Relaxed surfaces of Zr6AuBi2 (P-62m)

Miller indices refer to the conventional cell with roughly a = 8.0 Å, c = 3.8 Å. A slab's termination, or an adsorbate's site, needn't be the most stable one. Unless it was free, the lattice is the bulk crystal's, which may come from another functional.

A (0001) slab (3 Au, 6 Bi and 18 Zr atoms), relaxed in r2SCAN+rVV10 with the first 9 atoms held:
27
Lattice="7.8865 0 0 -3.9432 6.8299 0 0 0 24.5431" pbc="T T F"
Au 0 0 11.317
Zr 3.167 0 11.317
Zr -1.583 2.743 11.317
Zr 2.36 4.087 11.317
Zr 5.919 0 13.226
Zr 0.984 1.704 13.226
Bi 3.943 2.277 13.226
Bi 0 4.553 13.226
Zr -2.959 5.126 13.226
Au 0 0 7.413
Zr 2.93 0 7.763
Zr -1.465 2.538 7.763
Zr 2.478 4.292 7.763
Bi 3.943 2.277 9.355
Bi 0 4.553 9.355
Zr 5.89 0 9.482
Zr 0.998 1.729 9.482
Zr -2.945 5.101 9.482
Zr 3.253 0 15.126
Zr -1.627 2.817 15.126
Zr 2.317 4.012 15.126
Au 0 0 15.175
Zr 5.824 0 16.86
Zr 1.031 1.786 16.86
Zr -2.912 5.044 16.86
Bi 3.943 2.277 17.255
Bi 0 4.553 17.255

A (11-21) slab (4 Au, 8 Bi and 24 Zr atoms), relaxed in r2SCAN+rVV10 with the first 18 atoms held:
36
Lattice="8.7617 0 0 -1.8863 8.5563 0 0 0 24.6019" pbc="T T F"
Bi 6.044 0.252 10.243
Bi -1.055 5.957 10.243
Zr 6.177 3.308 10.513
Zr 1.901 6.744 10.513
Zr 3.38 1.486 10.927
Zr 0.723 3.621 10.927
Zr 0.238 0.296 11.074
Au 3.326 4.139 11.614
Zr 5.043 6.276 11.617
Bi 7.707 2.322 12.985
Bi 0.608 8.026 12.985
Zr 5.45 0.257 13.255
Zr -0.922 5.378 13.255
Zr 5.043 3.555 13.67
Zr 2.386 5.69 13.67
Zr 1.901 2.366 13.817
Au 4.989 6.209 14.357
Zr 6.706 8.346 14.359
Bi 6.093 3.835 7.345
Bi 2.433 6.776 7.345
Zr 4.518 1.271 8.012
Zr 0.269 4.685 8.012
Zr 7.868 1.529 8.25
Zr -0.201 8.013 8.25
Zr 5.455 6.789 8.453
Au 1.731 2.154 8.675
Zr 3.465 4.312 8.863
Zr 7.026 2.259 15.801
Zr 0.694 7.347 15.801
Bi 4.132 1.494 16.032
Bi 0.57 4.357 16.032
Zr 3.546 4.412 16.323
Zr 6.565 5.393 16.354
Zr 3.853 7.572 16.354
Zr 1.255 1.562 16.773
Au 6.481 8.065 17.072

A (11-20) slab (3 Au, 6 Bi and 18 Zr atoms), relaxed in r2SCAN+rVV10 with the first 9 atoms held:
27
Lattice="3.8172 0 0 0 13.6598 0 0 0 25.8383" pbc="T T F"
Zr 1.909 6.83 11.443
Zr 0 4.087 11.828
Zr 0 9.572 11.828
Zr 0 0 12.635
Bi 1.909 2.277 13.411
Au 0 6.83 13.411
Bi 1.909 11.383 13.411
Zr 1.909 5.126 14.395
Zr 1.909 8.534 14.395
Zr 1.909 0 7.446
Zr 0 2.487 8.12
Zr 0 11.172 8.12
Zr 0 6.83 9.09
Bi 1.909 4.544 9.312
Bi 1.909 9.116 9.312
Au 0 0 9.501
Zr 1.909 1.73 10.494
Zr 1.909 11.929 10.494
Zr 1.909 0 15.423
Zr 0 2.753 15.761
Zr 0 10.907 15.761
Zr 0 6.83 16.411
Au 0 0 17.514
Bi 1.909 4.64 17.462
Bi 1.909 9.02 17.462
Zr 1.909 1.796 18.107
Zr 1.909 11.864 18.107

A (10-10) slab (2 Au, 4 Bi and 12 Zr atoms), relaxed in r2SCAN+rVV10:
18
Lattice="3.8172 0 0 0 7.8865 0 0 0 27.3149" pbc="T T F"
Bi 1.909 0.121 7.875
Zr 0 5.643 7.867
Zr 1.909 3.049 8.479
Au 0 3.835 10.222
Zr 0 0.698 10.27
Zr 1.909 5.908 10.251
Zr 1.909 2.901 11.932
Bi 1.909 7.846 12.558
Zr 0 5.485 12.964
Zr 0 1.542 14.351
Bi 1.909 3.903 14.757
Zr 1.909 6.845 15.383
Zr 0 4.641 17.045
Zr 1.909 1.965 17.064
Au 0 7.778 17.093
Zr 1.909 6.992 18.836
Zr 0 1.7 19.448
Bi 1.909 4.064 19.439

A (21-30) slab (4 Au, 8 Bi and 24 Zr atoms), relaxed in r2SCAN+rVV10 with the first 12 atoms held:
36
Lattice="3.8172 0 0 0 20.8656 0 0 0 26.1058" pbc="T T F"
Zr 0 19.364 11.118
Bi 1.909 5.962 11.294
Au 0 1.49 12.155
Zr 0 11.336 12.663
Zr 0 15.502 12.683
Zr 1.909 3.35 12.799
Zr 1.909 8.571 12.804
Bi 1.909 17.885 13.015
Zr 1.909 0.003 13.443
Zr 0 5.95 13.699
Bi 1.909 13.414 13.876
Au 0 8.942 14.736
Zr 1.909 14.626 7.593
Zr 0 17.212 7.838
Bi 1.909 19.497 8.637
Zr 0 12.257 8.743
Au 0 14.951 9.609
Zr 1.909 1.206 10.192
Zr 0 3.819 10.34
Bi 1.909 10.418 10.275
Zr 1.909 16.833 10.253
Zr 0 8.127 10.511
Zr 1.909 13.413 10.909
Zr 0 2.113 15.098
Zr 0 18.825 15.221
Zr 1.909 10.839 15.414
Zr 1.909 16.043 15.42
Bi 1.909 4.484 15.702
Zr 1.909 7.506 16.121
Zr 0 13.424 16.295
Bi 1.909 0.143 16.527
Au 0 16.48 17.468
Zr 0 9.709 17.557
Zr 1.909 18.352 17.706
Bi 1.909 11.968 18.346
Zr 1.909 14.867 18.419

A (21-31) slab (5 Au, 10 Bi and 30 Zr atoms), relaxed in r2SCAN+rVV10 with the first 17 atoms held:
45
Lattice="8.7617 0 0 -0.2232 10.9741 0 0 0 25.3355" pbc="T T F"
Zr 8.593 1.853 10.889
Zr 4.049 10.084 10.885
Bi 0.608 6.651 11.064
Zr 6.706 8.017 11.418
Au 6.652 10.758 11.42
Bi 4.158 3.89 11.777
Zr 7.113 4.72 11.841
Zr 3.564 6.901 11.858
Zr 2.627 1.393 12.7
Zr 5.936 1.799 13.023
Zr 1.494 4.543 13.027
Bi 2.271 9.341 13.202
Au 8.539 2.473 13.559
Zr 8.369 10.706 13.557
Bi 5.821 6.579 13.915
Zr 0.015 7.409 13.98
Zr 5.227 9.591 13.996
Bi 0.523 9.316 7.266
Zr 0.045 1.25 7.994
Zr 3.432 10.061 7.993
Zr 7.837 7.062 8.65
Bi 7.652 3.981 8.664
Zr 2.373 7.31 8.783
Zr 6.77 10.203 8.782
Au 5.057 8.053 9.049
Zr 5.027 5.368 9.351
Bi 2.553 1.342 9.545
Zr 5.537 1.965 9.754
Zr 1.874 4.302 9.836
Zr 0.798 9.677 10.459
Zr 4.317 4.072 14.861
Zr 3.155 7.248 15.104
Zr 7.72 4.529 15.245
Bi 4.19 1.013 15.581
Zr 1.48 2.375 15.666
Au 1.583 5.075 15.871
Zr 1.55 10.168 15.892
Zr 7.134 1.463 16.01
Bi 7.364 9.464 16.366
Zr 6.009 6.799 16.769
Zr 0.807 7.424 17.063
Zr 3.998 9.008 17.241
Bi 5.909 3.885 17.594
Zr 3.518 5.745 17.744
Au 2.459 7.865 19.252

A (10-11) slab (4 Au, 8 Bi and 24 Zr atoms), relaxed in r2SCAN+rVV10 with the first 14 atoms held:
36
Lattice="7.8865 0 0 3.9432 7.8242 0 0 0 28.0004" pbc="T T F"
Bi 3.943 0.806 11.615
Zr 3.167 3.725 12.17
Au 7.886 3.725 12.17
Bi 3.943 6.643 12.725
Zr 8.87 6.144 13.005
Zr 6.303 1.331 13.508
Zr 5.919 4.656 13.836
Zr 2.36 0.157 14.164
Zr 8.87 3.168 14.668
Bi 3.943 2.669 14.947
Zr 3.167 5.587 15.502
Au 7.886 5.587 15.502
Bi 7.886 0.681 16.058
Zr 4.927 0.182 16.337
Zr 6.473 4.365 7.93
Bi 7.988 6.923 8.095
Zr 5 7.477 8.276
Au 7.878 2.064 8.693
Zr 3.133 1.876 9.048
Bi 3.822 4.815 9.087
Zr 8.843 4.454 9.755
Zr 10.25 7.359 10.221
Zr 5.879 2.887 10.531
Zr 6.243 6.165 10.732
Zr 0.959 1.297 11.248
Zr 6.258 3.153 16.913
Zr 5.9 6.489 17.188
Zr 2.344 1.952 17.495
Zr 8.837 4.895 17.925
Bi 3.789 4.486 18.525
Zr 11.162 7.435 18.671
Au 8.187 7.253 18.978
Zr 5.005 1.92 19.392
Bi 7.939 2.535 19.694
Zr 6.314 5.067 19.842
Zr 1.979 0.236 20.028

A (20-21) slab (5 Au, 10 Bi and 30 Zr atoms), relaxed in r2SCAN+rVV10 with the first 16 atoms held:
45
Lattice="7.8865 0 0 3.9432 10.2436 0 0 0 26.9541" pbc="T T F"
Zr 8.87 3.131 11.315
Zr 3.167 5.69 11.318
Au 7.886 5.69 11.318
Zr 8.87 8.249 11.32
Bi 3.943 2.749 11.742
Zr 2.36 0.12 11.819
Zr 5.919 7.112 12.59
Bi 7.886 1.232 13.439
Zr 6.303 3.861 13.362
Zr 4.927 0.85 13.865
Zr 8.87 5.976 13.86
Au 7.886 8.535 13.863
Zr 11.053 8.535 13.863
Bi 3.943 5.594 14.287
Zr 2.36 2.965 14.364
Zr 5.919 9.957 15.135
Zr 5.981 1.62 7.81
Bi 3.98 5.788 8.178
Zr 10.313 8.456 8.516
Au 8.116 2.958 8.643
Zr 8.929 5.546 8.833
Zr 0.824 0.294 8.856
Bi 7.776 10.07 8.906
Zr 3.18 2.893 8.953
Zr 6.237 7.507 9.426
Zr 5.919 4.218 9.904
Zr 6.234 0.994 10.815
Bi 3.945 8.633 10.989
Bi 7.898 4.052 15.943
Zr 6.324 6.679 15.999
Au 3.931 1.164 16.401
Zr 7.105 1.126 16.463
Zr 4.907 3.752 16.514
Zr 8.827 8.785 16.465
Bi 3.954 8.427 16.743
Zr 2.267 5.872 16.965
Zr 1.906 2.474 17.719
Zr 6.254 9.474 18.324
Zr 7.095 3.811 18.728
Zr 4.851 6.342 18.723
Zr 4.97 1.224 18.892
Bi 7.821 6.848 18.896
Au 3.888 3.828 19.051
Zr 10.243 8.609 19.137
Bi 7.912 0.955 19.566
